Relaxed crystal structures

Na5SiAs3 (P21/c), relaxed in HSE06:
{"group": "P2_1/c", "cell": {"a": 8.171, "b": 7.51, "c": 15.773, "beta": 121.67}, "sites": [["Na", "4e", 0.0036, 0.1633, 0.0812], ["Na", "4e", 0.0736, 0.005, 0.7575], ["Na", "4e", 0.2611, 0.5174, 0.0874], ["Na", "4e", 0.3174, 0.6513, 0.7413], ["Na", "4e", 0.4184, 0.0329, 0.0842], ["Si", "4e", 0.3444, 0.1398, 0.4157], ["As", "4e", 0.08, 0.239, 0.9202], ["As", "4e", 0.3468, 0.6825, 0.934], ["As", "4e", 0.3573, 0.2337, 0.2764]]}

RbGe3As3 (Pnma), relaxed in HSE06:
{"group": "Pnma", "cell": {"a": 10.246, "b": 3.818, "c": 20.281}, "sites": [["Rb", "4c", 0.2675, 0.25, 0.0534], ["Ge", "4c", -0.0353, 0.25, 0.6348], ["Ge", "4c", 0.3576, 0.25, 0.3361], ["Ge", "4c", 0.3707, 0.25, 0.7484], ["As", "4c", -0.0033, 0.25, 0.856], ["As", "4c", 0.1706, 0.25, 0.4092], ["As", "4c", 0.2766, 0.25, 0.2242]]}
